Relaxed structures: amorphous SiO2/HfO2 with an oxide layer of 50% Nb and 50% Te

Each slab has the added oxide between SiO2 below and HfO2 above. Learned potentials melted, quenched and relaxed it. DFT then relaxed only its middle, for up to 12 steps.

A slab (Hf24Nb4O114Si24Te4), relaxed in r2SCAN:
170
Lattice="10.5 0 0 0 10.5 0 0 0 30" pbc="T T F"
O 4.412 6.795 5.271
O 7.144 5.593 5.372
O 6.762 8.245 5.41
O 9.366 8.758 5.419
O 7.743 0.365 5.604
O 1.712 7.989 5.601
O 1.966 5.513 5.806
Si 6.051 6.814 5.785
O 9.973 4.476 5.853
Si 2.872 6.86 5.991
Si 7.913 9.271 5.999
O 7.751 3.126 6.149
Si 8.308 4.665 6.175
Si 0.274 8.526 6.238
O 5.55 1.588 6.28
Si 7.18 1.645 6.479
Si 0.908 4.649 6.712
O 0.64 10.018 6.73
O 3.124 0.401 6.831
O 1.903 3.441 7.235
Si 4.538 0.977 7.398
O 5.881 6.712 7.397
O 10.245 7.582 7.438
O 8.402 5.485 7.573
O 3.268 7.054 7.569
O 7.734 9.245 7.648
Si 1.796 0.036 7.701
O 4.245 4.676 7.773
O 7.498 1.3 8.057
O 0.429 5.288 8.145
Si 3.195 3.532 8.247
Si 4.544 6.226 8.155
Si 9.655 6.299 8.223
O 5.365 10.351 8.248
O 4.045 2.17 8.356
O 1.057 1.199 8.595
Si 6.973 10.341 8.606
O 2.264 9.379 8.746
O 4.669 6.564 9.717
O 2.986 3.937 9.794
O 9.266 6.552 9.751
Si 0.727 1.223 10.219
O 7.145 10.157 10.161
Si 1.96 9.038 10.296
O 0.815 7.921 10.547
O 9.679 1.56 10.627
O 3.387 8.62 10.917
O 1.321 10.394 10.92
O 1.408 2.477 10.979
Si 9.84 7.397 11.013
Si 4.538 7.48 11.045
Si 2.892 3.123 11.189
O 8.741 8.542 11.287
O 6.003 8.108 11.35
Si 7.254 9.142 11.411
Te 9.558 3.303 11.598
O 3.934 2.02 11.708
O 7.758 2.942 12.14
O 4.056 6.54 12.251
O 2.76 4.216 12.361
O 9.963 6.545 12.359
O 7.208 9.961 12.782
Si 3.14 5.566 13.146
O 10.239 3.047 13.244
O 5.601 3.115 13.486
Si 7.212 2.949 13.686
O 1.782 6.136 13.732
Te 4.104 2.039 13.849
O 5.046 0.38 13.933
Si 6.655 0.087 14.149
Hf 0.064 6.947 14.222
O 7.444 1.496 14.405
O 4.049 5.129 14.405
O 7.789 4.18 14.536
O 8.604 7.548 14.727
O 1.249 8.525 14.782
O 6.29 6.325 15.186
O 0.97 1.615 15.25
O 3.987 7.564 15.436
O 6.87 9.557 15.367
O 9.947 5.584 15.547
Si 4.732 6.096 15.521
Te 0.851 3.507 15.566
O 4.444 2.308 15.824
Nb 7.957 5.603 15.827
Si 8.155 8.648 15.85
O 9.419 9.686 15.91
Te 2.627 8.776 16.014
Nb 9.97 0.941 16.535
O 9.815 3.011 16.51
O 4.579 5.282 16.88
O 7.789 7.664 17.105
O 2.042 3.857 17.178
Hf 4.127 3.446 17.339
O 7.484 4.686 17.298
O 1.919 7.655 17.281
O 8.353 1.051 17.455
O 0.842 0.622 17.643
O 5.588 3.155 18.799
O 3.163 2.498 18.986
O 6.049 9.525 19.032
O 3.234 9.554 18.99
O 0.737 5.838 19.127
O 3.17 5.816 19.142
O 8.465 5.98 19.149
O 8.562 9.421 19.073
Hf 7.453 0.598 19.216
O 5.995 6.044 19.189
O 0.66 2.68 19.299
Hf 7.324 7.769 19.305
O 0.811 9.371 19.34
Hf 1.931 0.678 19.436
O 8.063 2.667 19.357
Nb 7.285 4.427 19.411
Hf 2.052 7.728 19.358
Nb 1.883 4.279 19.51
Hf 4.661 9.549 20.52
Hf 4.625 2.507 20.583
Hf 4.605 6.015 20.622
Hf 9.723 2.551 20.68
Hf 9.871 6.047 20.654
Hf 9.868 9.448 20.659
O 8.77 0.73 20.765
O 3.499 0.787 20.827
O 3.532 7.775 20.753
O 6.034 0.912 20.874
O 3.36 4.166 20.875
O 8.68 4.353 20.935
O 8.714 7.741 20.873
O 6.022 4.262 21.045
O 6.022 7.817 21.035
O 0.749 0.782 21.081
O 0.75 4.329 21.12
O 0.786 7.633 21.081
O 10.126 2.528 22.73
O 10.125 6.027 22.73
O 10.124 9.527 22.73
O 4.872 2.529 22.754
O 4.871 6.029 22.753
O 4.871 9.528 22.754
O 2.154 2.521 22.939
O 7.399 2.531 22.938
O 2.153 6.023 22.937
O 7.398 6.028 22.938
O 2.154 9.524 22.94
O 7.396 9.529 22.94
Hf 1.04 0.773 23.218
Hf 6.284 0.779 23.235
Hf 1.039 4.272 23.215
Hf 6.284 4.278 23.236
Hf 1.039 7.774 23.215
Hf 6.284 7.777 23.236
Hf 3.619 2.522 24.337
Hf 8.876 2.528 24.318
Hf 3.618 6.023 24.335
Hf 8.876 6.027 24.318
Hf 3.619 9.522 24.337
Hf 8.875 9.527 24.318
O 4.914 0.776 24.71
O 10.167 0.777 24.686
O 4.915 4.276 24.711
O 10.17 4.274 24.686
O 4.915 7.774 24.71
O 10.168 7.778 24.685
O 2.471 0.772 24.758
O 7.728 0.78 24.753
O 2.471 4.273 24.753
O 7.73 4.279 24.754
O 2.471 7.772 24.753
O 7.729 7.777 24.752

A slab (Hf24Nb4O114Si24Te4), relaxed in r2SCAN:
170
Lattice="10.5 0 0 0 10.5 0 0 0 30" pbc="T T F"
O 4.008 6.889 5.467
O 0.987 2.714 5.605
O 1.86 5.415 5.594
O 1.375 8.033 5.651
O 0.278 0.039 5.798
O 5.607 4.732 5.838
O 6.736 7.254 5.852
O 9.162 8.438 6.005
Si 2.464 6.873 6.064
O 5.872 1.86 6.188
Si 0.933 4.253 6.227
Si 5.41 6.345 6.162
O 9.908 4.815 6.332
Si 0.179 8.973 6.304
Si 1.073 1.298 6.457
O 6.916 9.828 6.451
Si 7.649 8.38 6.643
O 2.594 0.757 6.678
Si 6.163 3.413 6.655
O 7.766 3.491 6.673
Si 6.219 0.589 7.185
Si 8.824 4.387 7.473
O 2.664 7.051 7.684
O 1.383 4.031 7.756
O 5.21 6.527 7.76
O 4.829 0.07 7.881
O 0.377 8.959 7.903
O 0.527 1.597 7.987
Si 3.307 0.58 8.133
O 5.564 3.476 8.156
O 8.032 5.595 8.153
O 7.292 1.156 8.298
O 7.77 8.082 8.253
Si 3.836 6.4 8.611
Si 0.557 3.048 8.735
O 9.531 3.603 8.713
O 3.46 4.846 8.734
O 3.392 2.081 8.756
Si 4.21 3.451 9.019
O 2.446 10.055 9.095
Si 7.974 6.846 9.247
Si 1.105 9.107 9.342
Si 7.627 1.338 9.894
O 9.314 6.73 10.136
O 4.204 6.951 10.081
O 1.113 2.871 10.212
O 1.161 7.694 10.216
O 0.169 10.088 10.227
O 9.195 1.607 10.294
O 6.833 7.293 10.328
O 6.864 2.568 10.646
O 4.382 3.267 10.629
O 6.149 5.03 10.648
O 7.168 10.469 10.62
Si 5.557 6.523 10.919
Te 0.38 1.289 11.11
Si 10.494 6.969 11.216
Si 5.804 3.599 11.287
O 0.155 5.532 12.049
Si 6.779 10.468 12.193
O 5.177 0.113 12.297
O 10.184 8.109 12.336
O 5.191 6.626 12.48
O 2.845 1.747 12.646
O 1.837 9.642 12.618
O 9.78 2.886 12.721
O 7.371 9.117 12.846
O 7.534 1.247 12.889
O 5.672 3.783 12.933
O 9.937 0.234 12.999
Nb 3.417 0.19 13.078
Si 0.346 9.305 13.213
Si 10.364 4.434 13.311
Si 9.013 1.576 13.44
O 1.325 4.029 13.935
Te 5.401 5.325 14.099
O 9.309 4.914 14.391
Te 7.171 8.211 14.536
O 5.358 8.873 14.556
O 3.549 5.155 14.661
O 0.413 8.94 14.74
O 3.495 0.19 14.922
O 8.981 1.786 14.979
Si 2.383 4.062 15.171
O 3.39 2.781 15.44
O 6.766 4.502 15.472
O 8.15 9.414 15.556
O 8.84 6.889 16.078
Nb 8.326 5.11 16.334
Te 4.487 8.691 16.35
Hf 10.009 8.505 16.489
Nb 3.779 1.327 16.576
O 1.591 4.191 16.558
O 5.966 7.548 16.604
O 5.303 10.433 16.679
Hf 9.012 1.533 16.902
O 9.356 3.621 16.932
O 1.033 7.306 17.111
O 2.309 0.647 17.243
O 10.209 10.475 17.177
O 7.472 5.571 18.026
O 7.465 1.458 18.063
O 4.635 1.728 18.281
Hf 0.652 3.889 18.324
O 4.637 5.816 18.412
O 9.698 8.332 18.514
O 4.572 8.846 18.462
O 10.064 2.026 18.612
O 10 5.578 18.553
O 7.138 8.926 18.635
Hf 6.144 7.057 18.727
Hf 6.13 0.118 18.819
O 1.67 9.02 18.916
Hf 0.969 0.459 18.976
Nb 0.872 7.125 18.985
O 1.978 2.467 19.122
O 1.88 5.278 19.104
Hf 3.645 1.959 20.097
Hf 8.627 2.02 20.142
O 7.55 3.639 20.116
Hf 8.653 5.298 20.07
Hf 3.648 5.577 20.052
Hf 8.612 8.854 20.107
Hf 3.352 8.975 20.136
O 7.559 0.259 20.318
O 7.569 7.03 20.258
O 2.426 0.308 20.39
O 2.361 7.233 20.356
O 10.111 0.119 20.459
O 4.906 0.215 20.475
O 4.453 3.735 20.549
O 10.109 3.73 20.507
O 4.903 7.262 20.542
O 10.143 7.216 20.601
O 3.699 1.954 22.213
O 8.949 1.957 22.202
O 3.699 5.453 22.213
O 8.953 5.459 22.199
O 3.695 8.961 22.214
O 8.949 8.968 22.199
O 0.981 1.958 22.405
O 6.227 1.955 22.407
O 0.981 5.456 22.401
O 6.227 5.458 22.399
O 0.978 8.96 22.406
O 6.225 8.958 22.4
Hf 5.11 0.207 22.696
Hf 10.364 0.21 22.687
Hf 5.114 3.706 22.693
Hf 10.366 3.706 22.684
Hf 5.112 7.207 22.694
Hf 10.368 7.207 22.682
Hf 2.45 1.955 23.799
Hf 7.704 1.956 23.79
Hf 2.45 5.453 23.797
Hf 7.703 5.458 23.784
Hf 2.449 8.957 23.8
Hf 7.702 8.959 23.785
O 1.303 0.208 24.22
O 3.746 0.206 24.175
O 6.557 0.205 24.218
O 8.998 0.21 24.162
O 1.302 3.707 24.22
O 3.747 3.703 24.169
O 6.558 3.711 24.215
O 8.998 3.709 24.155
O 1.305 7.205 24.215
O 3.748 7.206 24.169
O 6.559 7.209 24.213
O 9 7.21 24.152

A slab (Hf24Nb4O114Si24Te4), relaxed in r2SCAN:
170
Lattice="10.5 0 0 0 10.5 0 0 0 30" pbc="T T F"
O 7.545 0.778 5.306
O 10.329 0.141 5.422
O 1.851 8.677 5.534
O 4.796 1.503 5.65
O 2.276 0.732 5.8
O 6.737 3.185 5.818
O 2.401 5.958 5.752
Si 8.825 0.057 6.035
O 4.416 7.71 6.035
O 8.548 8.969 6.029
Si 6.364 1.635 6.063
Si 1.202 10.078 6.127
O 6.147 5.694 6.23
Si 2.773 7.508 6.187
O 2.776 3.269 6.31
Si 3.366 1.736 6.417
Si 2.027 4.667 6.72
O 0.393 4.509 6.766
Si 6.69 4.343 6.93
O 9.346 6.672 6.971
Si 5.548 6.995 6.991
Si 8.456 7.984 7.295
O 8.212 4.478 7.473
O 6.854 7.806 7.503
O 8.913 0.657 7.567
O 6.475 1.238 7.645
Si 9.656 5.201 7.581
O 0.888 9.844 7.718
O 2.497 7.604 7.787
O 3.584 1.217 7.932
O 5.593 3.934 8.073
O 2.55 5.073 8.208
O 4.798 6.534 8.352
Si 7.773 1.135 8.629
O 9.142 8.653 8.6
Si 3.217 6.475 8.698
Si 0.05 9.358 9.02
O 10.115 5.268 9.129
O 7.537 2.613 9.355
Si 3.546 1.271 9.534
Si 5.994 3.222 9.5
O 10.488 0.271 9.804
O 7.509 0.199 9.891
O 2.095 1.704 10.026
O 4.799 2.267 9.957
O 10.478 3.03 10.047
O 3.893 10.312 10.207
O 3.142 6.285 10.313
O 0.571 8.335 10.253
Te 7.5 5.795 10.443
Si 10.363 4.536 10.543
O 6.191 4.415 10.612
Si 0.436 1.591 10.692
Si 7.849 0.784 11.377
O 8.946 4.875 11.367
O 1.08 5.166 11.397
O 9.331 1.391 11.521
Si 2.705 5.381 11.631
O 6.853 6.792 11.784
Si 3.468 10.108 11.772
Si 0.766 8.603 11.897
O 1.904 9.752 11.942
O 3.117 3.809 11.98
O 1.05 1.959 12.18
O 7.543 9.965 12.241
O 7.061 1.952 12.293
O 3.623 1.111 12.427
O 4.322 8.871 12.395
Si 2.564 2.354 12.559
O 9.905 9.135 12.582
O 3.468 6.244 12.817
O 1.204 7.423 12.922
Si 4.195 7.609 13.423
Si 8.651 9.725 13.387
Te 8.369 2.396 13.678
O 9.014 0.636 14.146
Te 7.432 6.572 14.069
O 5.614 7.165 14.061
O 2.304 2.468 14.178
O 6.922 4.78 14.406
O 7.883 8.777 14.428
O 3.269 8.155 14.685
Nb 1.424 7.088 14.933
O 7.23 2.316 15.118
O 1.241 5.157 15.091
O 4.111 4.159 15.305
O 10.461 7.843 15.402
Nb 2.372 3.681 15.55
Hf 5.945 3.808 15.946
O 7.637 6.884 16.005
O 5.683 8.846 16.281
Te 7.519 8.73 16.549
O 2.288 7.181 16.75
Hf 3.685 8.829 16.822
O 5.546 2.116 17.081
O 2.08 2.739 17.053
O 5.79 5.271 17.136
O 2.453 10.252 17.288
O 7.437 7.842 18.368
O 4.738 10.081 18.432
O 3.962 7.678 18.494
Hf 1.853 1.249 18.582
O 0.009 2.459 18.598
O 7.608 2.51 18.644
O 0.328 5.262 18.639
O 0.061 0.032 18.725
O 7.455 0.076 18.712
Nb 5.656 1.319 18.719
O 0.312 7.741 18.655
O 3.712 5.099 18.768
O 7.488 5.367 18.929
Hf 5.541 6.227 18.872
Hf 2.055 6.517 18.863
O 3.794 1.913 18.995
Hf 9.173 6.53 19.093
Nb 9.069 1.34 19.244
Hf 0.43 9.111 20.139
Hf 4.007 9.13 20.141
O 5.676 2.684 20.203
Hf 3.753 3.666 20.196
Hf 0.358 3.896 20.17
Hf 7.373 3.863 20.224
Hf 7.292 9.125 20.184
O 1.944 2.686 20.255
O 2.212 7.947 20.288
O 5.683 7.883 20.313
O 9.046 7.998 20.442
O 2.172 10.45 20.383
O 5.574 5.13 20.611
O 2.021 5.216 20.638
O 9.065 0.019 20.694
O 9.106 2.659 20.656
O 9.206 5.239 20.684
O 5.641 10.472 20.69
O 0.362 4.067 22.31
O 3.863 4.066 22.307
O 7.365 4.068 22.305
O 0.355 9.318 22.302
O 3.864 9.316 22.302
O 7.374 9.318 22.302
O 0.362 1.345 22.497
O 3.863 1.342 22.498
O 7.365 1.345 22.494
O 0.36 6.593 22.498
O 3.862 6.591 22.499
O 7.363 6.594 22.494
Hf 2.11 0.231 22.785
Hf 5.616 0.229 22.784
Hf 9.113 0.226 22.787
Hf 2.11 5.477 22.792
Hf 5.613 5.478 22.789
Hf 9.111 5.476 22.79
Hf 0.362 2.811 23.892
Hf 3.863 2.813 23.889
Hf 7.365 2.812 23.887
Hf 0.359 8.065 23.886
Hf 3.863 8.064 23.886
Hf 7.364 8.064 23.885
O 2.112 1.665 24.313
O 5.614 1.664 24.312
O 9.113 1.661 24.315
O 2.113 4.107 24.265
O 5.614 4.106 24.26
O 9.109 4.104 24.263
O 2.111 6.918 24.314
O 5.613 6.916 24.312
O 9.11 6.912 24.314
O 2.109 9.357 24.253
O 5.615 9.356 24.254
O 9.113 9.355 24.265

A slab (Hf24Nb4O114Si24Te4), relaxed in r2SCAN:
170
Lattice="10.5 0 0 0 10.5 0 0 0 30" pbc="T T F"
O 3.939 5.173 5.308
O 6.318 6.711 5.285
O 1.421 1.264 5.539
O 8.316 8.392 5.464
O 9.181 1.003 5.606
O 1.202 4.577 5.604
O 3.978 0.631 5.74
O 0.269 9.429 5.74
O 8.992 4.563 5.802
O 10.44 6.802 5.811
O 5.67 9.144 5.772
O 6.534 1.057 5.964
Si 5.37 5.598 5.977
Si 6.825 8.054 6.047
Si 0.126 0.5 6.123
O 6.305 4.277 6.133
Si 2.709 4.539 6.196
Si 9.786 8.22 6.17
Si 10.389 5.257 6.285
Si 5.329 0.082 6.415
Si 2.78 1.459 6.408
O 3.137 3.019 6.493
Si 7.97 1.132 6.687
Si 7.769 4.099 6.792
O 8.038 2.604 7.322
O 4.993 6.322 7.378
O 2.613 5.385 7.58
O 0.086 0.824 7.735
O 7.034 8.044 7.676
O 9.595 8.329 7.786
O 8.042 10.459 7.799
O 2.591 0.856 7.909
O 10.423 5.112 7.919
O 5.168 0.045 8.037
O 7.86 4.992 8.142
Si 3.793 6.082 8.421
Si 8.206 8.943 8.364
Si 1.27 0.757 8.836
Si 9.235 4.966 9.011
O 3.134 7.502 8.998
O 1.485 9.713 9.359
Si 4.951 0.354 9.576
O 4.296 5.287 9.72
O 9.387 3.595 9.896
Si 2.702 8.77 9.921
O 4.286 1.785 10.005
O 8.132 8.858 9.955
O 6.463 0.455 10.15
O 1.186 1.76 10.064
O 9.115 6.148 10.108
O 4.036 9.671 10.192
O 6.629 5.647 10.882
Si 5.071 5.319 11.153
Si 8.122 5.959 11.401
O 2.097 8.373 11.391
Si 4.363 2.341 11.536
Si 9.174 3.24 11.478
Si 8.453 8.843 11.541
Si 6.93 0.89 11.63
O 8.036 2.082 11.643
Si 1.355 1.792 11.69
O 4.961 3.808 11.703
O 10.023 9.102 11.695
O 2.829 2.365 12.093
O 0.081 2.71 12.138
O 8.678 4.631 12.193
O 4.47 6.345 12.225
O 8.112 7.382 12.174
O 1.331 0.309 12.312
O 5.505 1.398 12.3
Si 1.01 9.218 12.282
O 7.605 10.046 12.268
Te 3.267 6.67 13.788
O 1.104 8.606 13.765
O 4.479 7.942 14.443
O 5.151 10.322 14.745
O 3.934 5.266 14.848
O 10.353 6.209 14.934
Te 5.183 1.659 15.187
O 9.27 8.832 15.283
Nb 0.555 8.138 15.56
O 3.328 1.671 15.672
O 2.24 7.123 15.716
Te 8.082 10.261 15.821
Nb 4.936 8.818 16.156
O 0.688 1.956 16.379
O 6.801 8.941 16.438
O 1.246 9.652 16.414
O 6.401 1.401 16.545
O 1.546 4.712 16.562
Te 10.246 5.282 16.562
Nb 1.991 0.933 16.826
Nb 3.295 5.478 16.77
O 4.433 7.129 17.143
O 4.019 10.026 17.148
O 4.237 3.946 17.167
O 9.034 0.143 17.312
O 10.258 7.05 17.312
O 2.565 1.339 18.612
O 2.916 5.577 18.74
O 0.221 5.133 19.03
O 8.064 1.96 19.138
O 8.256 5.321 19.091
O 5.456 8.846 19.133
O 8.193 8.776 19.101
O 5.167 1.844 19.188
O 0.052 1.855 19.2
O 5.429 5.392 19.223
O 2.938 8.787 19.159
O 0.158 8.914 19.229
Hf 4.318 3.687 19.256
Hf 9.302 0.1 19.382
Hf 4.205 7.172 19.44
Hf 9.405 7.16 19.404
Hf 4.141 10.483 19.376
Hf 9.306 3.55 19.601
O 2.667 3.525 20.401
Hf 1.542 5.312 20.547
Hf 1.478 1.769 20.592
Hf 6.708 1.844 20.628
Hf 1.558 8.834 20.636
Hf 6.833 8.835 20.638
Hf 6.861 5.375 20.663
O 2.715 0.14 20.844
O 7.912 0.107 20.854
O 2.708 6.98 20.852
O 7.976 7.087 20.913
O 5.417 3.606 21.047
O 7.932 3.612 21.034
O 0.182 7.01 21.008
O 0.167 0.115 21.091
O 5.41 0.07 21.058
O 0.2 3.597 21.123
O 5.441 7.133 21.096
O 1.326 5.338 22.75
O 1.325 1.829 22.752
O 6.575 1.83 22.754
O 6.576 5.335 22.754
O 1.327 8.836 22.751
O 6.576 8.836 22.753
O 4.048 1.839 22.947
O 9.297 1.84 22.947
O 4.048 5.338 22.948
O 9.297 5.339 22.946
O 4.048 8.838 22.947
O 9.3 8.837 22.947
Hf 5.164 0.088 23.237
Hf 10.414 0.089 23.235
Hf 5.162 3.589 23.24
Hf 10.411 3.59 23.236
Hf 5.163 7.09 23.237
Hf 10.414 7.088 23.235
Hf 2.578 1.836 24.336
Hf 7.828 1.836 24.338
Hf 2.577 5.337 24.336
Hf 7.828 5.338 24.338
Hf 2.578 8.837 24.336
Hf 7.83 8.837 24.337
O 1.284 0.088 24.708
O 6.535 0.089 24.709
O 1.285 3.59 24.706
O 6.535 3.587 24.711
O 1.284 7.09 24.708
O 6.535 7.091 24.71
O 3.725 0.088 24.76
O 8.976 0.087 24.76
O 3.725 3.587 24.764
O 8.976 3.589 24.764
O 3.725 7.087 24.761
O 8.977 7.086 24.762

A slab (Hf24Nb4O114Si24Te4), relaxed in r2SCAN:
170
Lattice="10.5 0 0 0 10.5 0 0 0 30" pbc="T T F"
O 1.486 5.811 5.159
O 2.027 2.975 5.415
O 1.448 0.438 5.453
O 0.643 8.482 5.515
O 9.312 0.175 5.834
O 3.98 1.221 5.83
O 10.128 4.132 5.912
Si 1.259 4.335 5.872
O 6.756 0.891 5.996
Si 2.407 1.551 6.149
Si 1.515 7.2 6.068
O 5.111 9.277 6.077
Si 0.287 9.986 6.075
O 3.102 7.544 6.282
Si 5.26 0.381 6.401
Si 8.188 0.898 6.808
Si 4.492 8.036 6.96
O 8.543 2.497 7.135
O 7.865 5.227 7.088
Si 9.067 4.085 7.167
O 5.612 6.841 7.155
O 1.867 4.511 7.375
O 0.76 6.857 7.474
O 0.387 9.993 7.698
O 2.063 1.444 7.779
O 5.217 0.581 8.002
Si 6.961 6.324 7.954
O 8.077 10.421 8.153
Si 0.943 5.465 8.295
O 10.018 4.666 8.418
O 7.754 7.709 8.387
O 4.125 8.691 8.417
Si 0.948 0.635 8.699
Si 7.734 9.162 9.121
Si 4.861 9.972 9.11
O 10.12 1.513 9.153
O 6.535 5.421 9.249
O 1.583 5.916 9.736
O 6.257 9.405 9.716
O 8.122 3.306 9.779
O 1.546 10.479 10.021
Si 9.067 2.077 10.284
Si 6.917 4.278 10.334
O 8.804 9.117 10.304
O 4.05 0.028 10.35
O 5.599 3.373 10.735
O 2.739 8.233 10.824
Si 2.715 9.844 10.937
O 7.978 1.072 11.037
Si 1.675 6.99 10.968
O 0.271 7.745 11.126
O 10.108 2.431 11.484
Si 9.707 8.848 11.595
O 7.454 5.015 11.675
O 10.376 10.257 12.101
Si 5.16 3.021 12.281
O 2.07 6.199 12.318
O 3.652 2.415 12.515
O 2.692 10.384 12.457
Si 7.459 0.926 12.6
Si 10.267 1.295 12.632
O 6.229 1.936 12.848
O 8.939 8.225 12.854
O 5.355 4.421 13.078
Si 6.766 5.262 13.134
O 6.943 9.954 13.072
Si 2.698 1.303 13.243
O 1.124 1.706 13.416
O 6.529 6.862 13.371
O 8.837 1.347 13.46
Si 2.071 6.397 13.935
Nb 7.474 8.369 14.127
O 7.663 4.661 14.317
O 3.18 5.342 14.503
O 0.511 6.038 14.506
O 2.159 7.884 14.546
O 3.245 1.033 14.751
O 8.658 7.173 15.17
O 8.474 9.739 15.243
Te 10.482 7.569 15.524
Te 3.754 9.888 15.644
O 6.171 8.272 15.718
O 7.299 1.931 15.799
O 5.485 3.76 15.951
Te 8.79 0.819 16.172
Hf 7.573 4.084 16.184
Nb 3.799 4.707 16.2
O 1.804 4.598 16.489
O 5.073 0.309 16.598
O 9.524 3.663 16.701
O 4.425 6.207 16.915
O 2.499 9.959 17.014
O 7.102 5.71 17.221
O 10.39 6.55 17.184
Hf 5.454 2.129 17.319
O 3.615 3.044 17.382
Nb 6.215 7.396 17.38
Nb 0.323 4.718 17.51
O 8.036 0.173 17.736
O 7.117 3.056 18.109
O 7.802 8.026 18.127
O 5.203 8.156 18.809
O 1.365 4.202 19.01
O 1.919 8.402 19.12
O 1.979 1.208 19.195
O 4.769 1.671 19.19
Te 2.903 9.966 19.157
O 9.424 4.837 19.289
O 9.799 1.322 19.378
O 4.253 4.634 19.389
Hf 3.107 3.051 19.53
O 9.918 8.295 19.455
Hf 8.546 6.747 19.639
Hf 8.652 9.921 19.576
Hf 8.35 2.772 19.742
O 7.421 0.934 20.248
O 6.732 6.186 20.189
O 7.518 8.597 20.602
Hf 5.616 8.145 20.831
Hf 0.636 1.247 20.919
O 6.815 3.273 20.909
Hf 0.493 4.748 20.918
Hf 5.433 4.832 20.904
O 1.585 6.369 20.946
Hf 0.802 8.182 20.91
Hf 5.666 1.407 20.987
O 1.892 10.025 21.019
O 1.702 3.03 21.109
O 4.832 10.011 21.271
O 4.31 2.964 21.398
O 9.627 3.038 21.372
O 9.569 6.506 21.382
O 9.79 10.098 21.361
O 4.503 6.581 21.472
O 0.366 1.286 23.047
O 5.619 1.276 23.059
O 0.368 4.783 23.051
O 5.623 4.779 23.057
O 0.37 8.28 23.052
O 5.623 8.271 23.062
O 3.092 1.271 23.243
O 3.093 4.771 23.245
O 8.338 1.286 23.251
O 8.341 4.788 23.256
O 3.097 8.27 23.25
O 8.341 8.283 23.254
Hf 4.209 3.023 23.537
Hf 9.454 3.035 23.536
Hf 4.211 6.519 23.54
Hf 9.456 6.534 23.54
Hf 4.209 10.022 23.541
Hf 9.454 10.035 23.534
Hf 1.619 1.274 24.631
Hf 6.87 1.281 24.645
Hf 1.62 4.771 24.634
Hf 6.87 4.781 24.647
Hf 1.621 8.272 24.636
Hf 6.872 8.278 24.649
O 0.326 3.031 25.007
O 5.576 3.03 25.014
O 0.324 6.529 25.013
O 5.573 6.523 25.022
O 0.323 10.035 25.005
O 5.573 10.028 25.02
O 2.768 3.02 25.058
O 8.019 3.032 25.067
O 2.765 6.518 25.059
O 8.018 6.535 25.073
O 2.764 10.021 25.059
O 8.016 10.032 25.064
